Relaxed surfaces of CsTi28B32N8O8 (P-6m2)

Miller indices refer to the conventional cell with roughly a = 6.0 Å, c = 24.9 Å. A slab's termination, or an adsorbate's site, needn't be the most stable one. Unless it was free, the lattice is the bulk crystal's, which may come from another functional.

A (11-20) slab (128 B, 4 Cs, 32 N, 32 O and 112 Ti atoms), relaxed in r2SCAN+rVV10 with the first 154 atoms held:
308
Lattice="10.4065 0 0 0 24.8857 0 0 0 26.9018" pbc="T T F"
Ti 1.734 0 11.194
Ti 6.938 0 11.194
B 0 1.607 11.194
B 3.469 1.607 11.194
B 5.203 1.607 11.194
B 8.672 1.607 11.194
Ti 1.734 3.221 11.194
Ti 6.938 3.221 11.194
B 0 4.803 11.194
B 3.469 4.835 11.194
B 5.203 4.803 11.194
B 8.672 4.835 11.194
Ti 1.734 6.45 11.194
Ti 6.939 6.454 11.194
N 5.203 7.71 11.194
N 10.402 7.716 11.194
Ti 3.46 8.881 11.194
Ti 8.672 8.926 11.194
O 1.734 9.862 11.194
O 6.93 9.874 11.194
Cs 5.203 12.443 11.194
O 1.734 15.024 11.194
O 6.93 15.011 11.194
Ti 3.46 16.005 11.194
Ti 8.672 15.96 11.194
N 5.203 17.175 11.194
N 10.402 17.17 11.194
Ti 1.734 18.436 11.194
Ti 6.939 18.431 11.194
B 0 20.083 11.194
B 3.469 20.051 11.194
B 5.203 20.083 11.194
B 8.672 20.051 11.194
Ti 1.734 21.665 11.194
Ti 6.938 21.665 11.194
B 0 23.279 11.194
B 3.469 23.278 11.194
B 5.203 23.279 11.194
B 8.672 23.279 11.194
Ti 4.336 0 12.696
Ti 9.539 0 12.696
B 0.867 1.607 12.696
B 2.602 1.607 12.696
B 6.07 1.607 12.696
B 7.805 1.607 12.696
Ti 4.336 3.221 12.696
Ti 9.539 3.221 12.696
B 0.867 4.835 12.696
B 2.602 4.803 12.696
B 6.07 4.835 12.696
B 7.805 4.803 12.696
Ti 4.335 6.454 12.697
Ti 9.539 6.454 12.695
N 2.604 7.716 12.7
N 7.807 7.716 12.692
Ti 0.872 8.881 12.689
Ti 6.075 8.881 12.704
O 4.34 9.874 12.69
O 9.543 9.874 12.703
O 4.34 15.011 12.69
O 9.543 15.011 12.703
Ti 0.872 16.005 12.689
Ti 6.075 16.005 12.704
N 2.604 17.17 12.7
N 7.807 17.17 12.692
Ti 4.335 18.431 12.697
Ti 9.539 18.431 12.695
B 0.867 20.051 12.696
B 2.602 20.083 12.696
B 6.07 20.051 12.696
B 7.805 20.083 12.696
Ti 4.336 21.665 12.696
Ti 9.539 21.665 12.696
B 0.867 23.278 12.696
B 2.602 23.279 12.696
B 6.07 23.278 12.696
B 7.805 23.279 12.696
Ti 1.734 0 14.198
Ti 6.938 0 14.198
B 0 1.607 14.198
B 3.469 1.607 14.198
B 5.203 1.607 14.198
B 8.672 1.607 14.198
Ti 1.735 3.221 14.198
Ti 6.938 3.221 14.198
B 0 4.803 14.198
B 3.469 4.835 14.198
B 5.203 4.803 14.198
B 8.672 4.835 14.198
Ti 1.736 6.454 14.198
Ti 6.938 6.45 14.198
N 0 7.71 14.198
N 5.198 7.716 14.198
Ti 3.469 8.926 14.198
Ti 8.663 8.881 14.198
O 1.727 9.874 14.198
O 6.938 9.862 14.198
Cs 0 12.443 14.198
O 1.727 15.011 14.198
O 6.938 15.024 14.198
Ti 3.469 15.96 14.198
Ti 8.663 16.005 14.198
N 0 17.175 14.198
N 5.198 17.17 14.198
Ti 1.736 18.431 14.198
Ti 6.938 18.436 14.198
B 0 20.083 14.198
B 3.469 20.051 14.198
B 5.203 20.083 14.198
B 8.672 20.051 14.198
Ti 1.735 21.665 14.198
Ti 6.938 21.665 14.198
B 0 23.279 14.198
B 3.469 23.279 14.198
B 5.203 23.279 14.198
B 8.672 23.278 14.198
Ti 4.336 0 15.7
Ti 9.539 0 15.7
B 0.867 1.607 15.7
B 2.602 1.607 15.7
B 6.07 1.607 15.7
B 7.805 1.607 15.7
Ti 4.336 3.221 15.7
Ti 9.539 3.221 15.7
B 0.867 4.835 15.7
B 2.602 4.803 15.7
B 6.07 4.835 15.7
B 7.805 4.803 15.7
Ti 4.335 6.454 15.699
Ti 9.539 6.454 15.701
N 2.604 7.716 15.696
N 7.807 7.716 15.704
Ti 0.872 8.881 15.708
Ti 6.075 8.881 15.693
O 4.34 9.874 15.707
O 9.543 9.874 15.694
O 4.34 15.011 15.707
O 9.543 15.011 15.694
Ti 0.872 16.005 15.708
Ti 6.075 16.005 15.693
N 2.604 17.17 15.696
N 7.807 17.17 15.704
Ti 4.335 18.431 15.699
Ti 9.539 18.431 15.701
B 0.867 20.051 15.7
B 2.602 20.083 15.7
B 6.07 20.051 15.7
B 7.805 20.083 15.7
Ti 4.336 21.665 15.7
Ti 9.539 21.665 15.7
B 0.867 23.278 15.7
B 2.602 23.279 15.7
B 6.07 23.278 15.7
B 7.805 23.279 15.7
Ti 6.935 0 8.149
O 7.211 9.8 8.147
O 7.211 15.085 8.147
Ti 1.731 0 8.15
B 3.486 1.607 8.184
B 5.166 1.605 8.187
B 8.688 1.607 8.185
B 10.369 1.606 8.185
Ti 1.714 3.209 8.165
Ti 6.918 3.213 8.165
B 5.15 4.791 8.203
B 10.352 4.786 8.199
B 3.459 4.863 8.183
B 8.658 4.865 8.183
O 1.989 9.836 8.216
O 1.989 15.05 8.216
B 3.459 20.023 8.183
B 8.658 20.021 8.183
B 5.15 20.094 8.203
B 10.352 20.1 8.199
Ti 1.714 21.677 8.165
Ti 6.918 21.672 8.165
B 3.486 23.278 8.184
B 5.166 23.281 8.187
B 8.688 23.278 8.185
B 10.369 23.28 8.185
Ti 1.6 6.33 8.264
Ti 6.799 6.35 8.273
N 0.018 7.729 8.269
N 5.223 7.752 8.292
N 5.223 17.133 8.292
N 0.018 17.157 8.269
Ti 6.799 18.536 8.273
Ti 1.6 18.556 8.264
Ti 3.613 8.882 8.434
Ti 8.832 8.873 8.421
Ti 3.613 16.003 8.434
Ti 8.832 16.013 8.421
Ti 1.013 8.894 9.508
Ti 6.233 8.981 9.472
Ti 6.233 15.905 9.472
Ti 1.013 15.992 9.508
N 2.626 7.66 9.626
N 7.826 7.687 9.631
N 2.626 17.226 9.626
N 7.826 17.199 9.631
Ti 4.33 0 9.658
Ti 9.533 0 9.658
B 0.861 1.602 9.656
B 2.595 1.602 9.654
B 6.065 1.603 9.656
B 7.798 1.603 9.654
Ti 4.324 3.217 9.653
Ti 9.526 3.217 9.655
B 0.852 4.8 9.683
B 2.587 4.769 9.67
B 6.056 4.805 9.684
B 7.79 4.774 9.67
Ti 4.338 6.432 9.662
Ti 9.536 6.423 9.66
O 4.435 9.937 9.705
O 9.654 9.925 9.693
Cs 1.036 12.443 9.664
O 4.435 14.949 9.705
O 9.654 14.961 9.693
Ti 4.338 18.454 9.662
Ti 9.536 18.463 9.66
B 0.852 20.086 9.683
B 2.587 20.117 9.67
B 6.056 20.081 9.684
B 7.79 20.112 9.67
Ti 4.324 21.668 9.653
Ti 9.526 21.669 9.655
B 0.861 23.283 9.656
B 2.595 23.283 9.654
B 6.065 23.282 9.656
B 7.798 23.282 9.654
Cs 5.237 12.443 16.969
Ti 1.728 0 17.237
Ti 6.932 0 17.237
B 3.463 1.604 17.239
B 5.197 1.604 17.241
B 8.667 1.604 17.239
B 10.4 1.605 17.241
Ti 1.723 3.218 17.241
Ti 6.927 3.218 17.241
B 3.455 4.805 17.211
B 5.19 4.774 17.225
B 8.659 4.807 17.21
B 10.393 4.777 17.224
Ti 1.737 6.43 17.236
Ti 6.942 6.432 17.23
O 1.841 9.913 17.191
O 7.033 9.93 17.193
O 1.841 14.972 17.191
O 7.033 14.956 17.193
Ti 1.737 18.456 17.236
Ti 6.942 18.454 17.23
B 3.455 20.081 17.211
B 5.19 20.112 17.225
B 8.659 20.078 17.21
B 10.393 20.109 17.224
Ti 1.723 21.667 17.241
Ti 6.927 21.667 17.241
B 3.463 23.282 17.239
B 5.197 23.282 17.241
B 8.667 23.281 17.239
B 10.4 23.281 17.241
N 0.02 7.692 17.269
N 5.223 7.675 17.266
N 0.02 17.194 17.269
N 5.223 17.21 17.266
Ti 3.624 8.965 17.401
Ti 8.843 9.022 17.416
Ti 3.624 15.921 17.401
Ti 8.843 15.864 17.416
Ti 1.036 8.885 18.476
Ti 6.233 8.865 18.467
Ti 1.036 16.001 18.476
Ti 6.233 16.021 18.467
Ti 4.199 6.345 18.623
Ti 9.401 6.362 18.615
N 2.633 7.75 18.613
N 7.839 7.754 18.593
N 2.633 17.136 18.613
N 7.839 17.132 18.593
Ti 4.199 18.541 18.623
Ti 9.401 18.524 18.615
Ti 4.333 0 18.745
Ti 9.536 0 18.745
B 0.884 1.608 18.71
B 2.565 1.606 18.708
B 6.088 1.608 18.71
B 7.768 1.605 18.707
Ti 4.316 3.213 18.729
Ti 9.519 3.217 18.729
B 2.549 4.79 18.693
B 7.753 4.794 18.691
B 0.857 4.871 18.71
B 6.062 4.87 18.712
O 4.62 9.852 18.685
O 4.62 15.033 18.685
B 0.857 20.015 18.71
B 6.062 20.015 18.712
B 2.549 20.095 18.693
B 7.753 20.092 18.691
Ti 4.316 21.673 18.729
Ti 9.519 21.668 18.729
B 0.884 23.278 18.71
B 2.565 23.28 18.708
B 6.088 23.278 18.71
B 7.768 23.28 18.707
O 9.813 9.804 18.752
O 9.813 15.082 18.752

A (11-21) slab (128 B, 4 Cs, 32 N, 32 O and 112 Ti atoms), relaxed in r2SCAN+rVV10 with the first 110 atoms held:
308
Lattice="10.4065 0 0 5.2032 25.0663 0 0 0 28.3098" pbc="T T F"
Ti 3.469 8.142 12.05
Ti 8.663 8.097 12.044
Ti 9.539 20.969 12.085
Ti 14.742 20.969 12.085
O 6.938 9.07 12.162
O 12.133 9.083 12.163
B 6.07 22.57 12.278
B 7.805 22.571 12.279
B 11.274 22.57 12.278
B 13.008 22.571 12.279
Cs 10.406 11.633 12.471
Ti 9.539 24.166 12.471
Ti 14.742 24.166 12.471
B 0.867 0.696 12.664
B 2.602 0.695 12.664
B 6.07 0.696 12.664
B 7.805 0.695 12.664
O 6.938 14.196 12.78
O 12.133 14.183 12.779
Ti 4.336 2.298 12.857
Ti 9.539 2.298 12.857
Ti 3.469 15.125 12.893
Ti 8.663 15.169 12.898
B 2.602 3.868 13.047
B 7.805 3.868 13.047
N 5.198 16.326 13.038
N 10.406 16.331 13.038
B 0.867 3.9 13.05
B 6.07 3.9 13.051
Ti 4.335 5.508 13.244
Ti 9.539 5.508 13.246
Ti 6.938 17.583 13.189
Ti 12.142 17.578 13.189
N 2.604 6.761 13.392
N 7.807 6.76 13.4
B 5.203 19.218 13.387
B 8.672 19.187 13.383
B 10.406 19.218 13.387
B 13.875 19.186 13.383
Ti 6.075 7.918 13.528
Ti 11.278 7.916 13.543
O 9.543 8.904 13.648
Ti 6.938 20.789 13.576
Ti 12.141 20.789 13.576
O 4.34 8.902 13.661
B 5.203 22.391 13.77
B 8.672 22.39 13.77
B 10.406 22.391 13.77
B 13.875 22.391 13.77
Ti 6.938 23.986 13.962
Ti 12.141 23.986 13.962
B 3.469 0.516 14.155
B 5.203 0.515 14.155
B 8.672 0.515 14.155
B 10.406 0.515 14.155
Ti 1.734 2.117 14.348
Ti 6.938 2.118 14.348
O 4.34 14.002 14.277
O 9.543 14.004 14.264
Ti 6.075 14.99 14.382
Ti 11.278 14.988 14.397
B 3.469 3.72 14.542
B 5.203 3.688 14.538
B 8.672 3.72 14.542
B 10.407 3.688 14.538
N 7.807 16.146 14.533
N 13.011 16.147 14.525
Ti 1.734 5.324 14.735
Ti 6.939 5.328 14.736
Ti 4.335 17.398 14.679
Ti 9.539 17.398 14.681
N 5.203 6.575 14.886
N 10.402 6.58 14.887
B 6.07 19.007 14.874
B 7.805 19.038 14.878
B 11.274 19.007 14.874
B 13.008 19.038 14.878
Ti 3.46 7.737 15.027
Ti 8.672 7.781 15.032
O 6.93 8.723 15.146
O 12.141 8.71 15.144
Ti 4.336 20.609 15.067
Ti 9.539 20.609 15.068
B 6.07 22.21 15.261
B 7.805 22.211 15.261
B 11.274 22.21 15.261
B 13.008 22.211 15.261
Cs 5.203 11.273 15.454
Ti 9.539 23.806 15.454
Ti 14.742 23.806 15.454
B 0.867 0.336 15.646
B 2.602 0.335 15.646
B 6.07 0.336 15.646
B 7.805 0.335 15.646
Ti 4.336 1.937 15.84
Ti 9.539 1.938 15.839
O 6.93 13.823 15.761
O 12.141 13.836 15.763
Ti 3.46 14.809 15.88
Ti 8.672 14.765 15.875
B 0.867 3.54 16.033
B 2.602 3.508 16.029
B 6.07 3.54 16.033
B 7.805 3.508 16.029
N 5.203 15.971 16.021
N 10.402 15.966 16.02
Ti 4.335 5.148 16.228
Ti 9.539 5.148 16.226
Ti 6.939 17.218 16.171
Ti 12.141 17.223 16.172
B 8.751 1.249 8.28
B 10.292 1.247 8.286
O 4.648 14.757 8.316
O 9.84 14.789 8.287
Ti 1.679 2.914 8.426
Ti 6.918 2.901 8.429
B 5.138 4.343 8.571
B 3.439 4.427 8.563
B 10.347 4.407 8.603
B 8.643 4.475 8.586
Ti 6.266 15.685 8.687
Ti 11.474 15.673 8.681
N 7.857 16.815 8.676
N 13.063 16.809 8.675
Ti 6.795 5.928 8.847
Ti 4.197 18.211 8.814
Ti 9.403 18.208 8.815
Ti 1.587 5.949 8.859
B 6.059 19.698 8.892
B 11.261 19.696 8.895
B 7.753 19.773 8.926
B 12.954 19.77 8.925
N 5.221 7.291 9.008
N 10.427 7.324 9.035
O 2.012 9.377 9.125
Ti 9.519 21.332 9.077
Ti 14.719 21.333 9.078
O 7.185 9.406 9.206
Ti 3.633 8.411 9.287
Ti 8.816 8.433 9.307
B 6.088 22.933 9.291
B 11.283 22.95 9.289
B 12.967 22.936 9.293
B 7.771 22.954 9.291
Ti 14.732 24.464 9.43
Ti 9.531 24.5 9.461
B 0.922 1.036 9.563
B 7.723 1.033 9.56
B 2.62 1.125 9.662
B 6.023 1.131 9.664
Ti 3.664 15.417 9.706
Ti 8.876 15.418 9.695
O 7.066 14.509 9.838
O 12.268 14.513 9.835
Ti 4.316 2.639 9.874
Ti 9.519 2.695 9.861
N 5.23 16.736 10
N 10.439 16.726 9.999
B 2.581 4.208 10.056
B 6.038 4.234 10.072
B 7.778 4.211 10.063
B 11.248 4.248 10.086
Ti 4.322 5.822 10.218
Ti 9.531 5.857 10.236
Ti 6.943 17.983 10.18
Ti 12.145 17.977 10.182
N 2.617 7.101 10.349
N 7.816 7.08 10.346
Ti 11.441 8.42 10.343
Ti 6.221 8.328 10.378
B 5.187 19.611 10.383
B 8.655 19.581 10.397
B 10.39 19.608 10.384
B 13.858 19.581 10.397
Ti 6.928 21.164 10.551
Ti 12.125 21.163 10.551
O 4.444 9.307 10.681
O 9.643 9.323 10.698
B 5.201 22.747 10.755
B 13.864 22.747 10.758
B 8.665 22.756 10.754
B 10.399 22.756 10.752
Cs 6.052 11.879 10.889
Ti 6.945 24.35 10.945
Ti 12.121 24.347 10.946
B 3.459 0.874 11.145
B 5.196 0.869 11.144
B 8.662 0.861 11.13
B 10.401 0.857 11.128
O 4.371 14.387 11.304
O 9.558 14.385 11.306
Ti 1.721 2.466 11.364
Ti 6.932 2.464 11.362
Ti 11.309 15.407 11.462
Ti 6.109 15.45 11.467
B 5.189 4.022 11.562
B 10.391 4.04 11.571
B 3.452 4.072 11.559
B 8.657 4.088 11.567
N 7.815 16.546 11.578
N 13.015 16.529 11.584
Ti 4.323 17.761 11.698
Ti 9.53 17.763 11.7
Ti 1.72 5.695 11.757
Ti 6.917 5.686 11.755
N 5.194 6.926 11.914
N 10.396 6.92 11.927
B 6.061 19.375 11.887
B 7.796 19.423 11.9
B 11.265 19.373 11.886
B 12.999 19.42 11.901
N 2.614 6.367 16.348
N 7.812 6.381 16.34
B 8.659 18.827 16.372
B 13.864 18.832 16.373
B 5.193 18.879 16.369
B 10.397 18.876 16.368
Ti 6.107 7.502 16.464
Ti 11.316 7.457 16.461
O 4.356 8.524 16.619
O 9.575 8.52 16.619
Ti 6.927 20.435 16.556
Ti 12.136 20.435 16.556
B 5.2 22.038 16.764
B 8.662 22.015 16.757
B 10.403 22.02 16.757
B 13.865 22.034 16.764
Cs 11.259 11.035 17.037
Ti 6.937 23.628 16.956
Ti 12.13 23.628 16.956
B 10.402 0.15 17.166
B 3.458 0.165 17.182
B 5.201 0.164 17.184
B 8.664 0.151 17.165
O 4.436 13.587 17.232
O 9.646 13.599 17.247
Ti 1.715 1.748 17.374
Ti 6.941 1.748 17.376
B 3.455 3.341 17.522
B 5.198 3.311 17.532
B 8.659 3.33 17.525
B 10.397 3.3 17.536
Ti 6.232 14.505 17.581
Ti 11.422 14.583 17.555
N 7.824 15.808 17.575
N 13.029 15.831 17.583
Ti 1.742 4.928 17.749
Ti 6.948 4.931 17.748
Ti 4.332 17.063 17.691
Ti 9.532 17.068 17.696
N 5.24 6.187 17.928
N 10.435 6.176 17.928
B 6.045 18.675 17.866
B 7.781 18.701 17.885
B 11.253 18.679 17.867
B 12.99 18.706 17.886
O 1.865 8.401 18.088
O 7.069 8.398 18.09
Ti 9.52 20.241 18.098
Ti 4.319 20.261 18.11
Ti 3.676 7.496 18.229
Ti 8.873 7.497 18.219
B 6.055 21.841 18.275
B 7.789 21.833 18.269
B 11.265 21.833 18.266
B 13 21.841 18.276
Ti 14.733 23.456 18.439
Ti 9.527 23.403 18.454
Ti 3.614 14.478 18.622
Ti 8.831 14.493 18.639
O 12.393 13.503 18.724
B 6.024 24.965 18.653
B 11.333 25.046 18.743
B 13.037 24.963 18.652
Ti 9.519 1.594 18.84
O 7.21 13.537 18.799
B 7.724 25.05 18.751
Ti 4.314 1.64 18.876
N 5.22 15.585 18.9
N 10.425 15.603 18.922
B 2.551 3.141 18.998
B 7.759 3.127 19
B 0.854 3.194 19.03
B 6.064 3.215 19.026
Ti 4.204 4.712 19.109
Ti 9.406 4.705 19.109
Ti 6.792 16.973 19.085
Ti 12.003 16.988 19.094
N 2.658 6.094 19.247
N 7.865 6.099 19.248
Ti 6.276 7.238 19.245
Ti 11.473 7.225 19.241
B 5.143 18.511 19.346
B 10.347 18.513 19.345
B 8.65 18.432 19.355
B 13.858 18.438 19.359
O 4.641 8.124 19.636
O 9.854 8.155 19.61
Ti 6.91 20.057 19.564
Ti 12.12 20.06 19.565
B 8.675 21.66 19.736
B 10.373 21.66 19.734
B 5.165 21.719 19.759
B 13.882 21.714 19.76
Ti 6.941 23.182 19.901
Ti 12.114 23.18 19.902
B 8.763 24.861 20.026
B 10.3 24.858 20.022
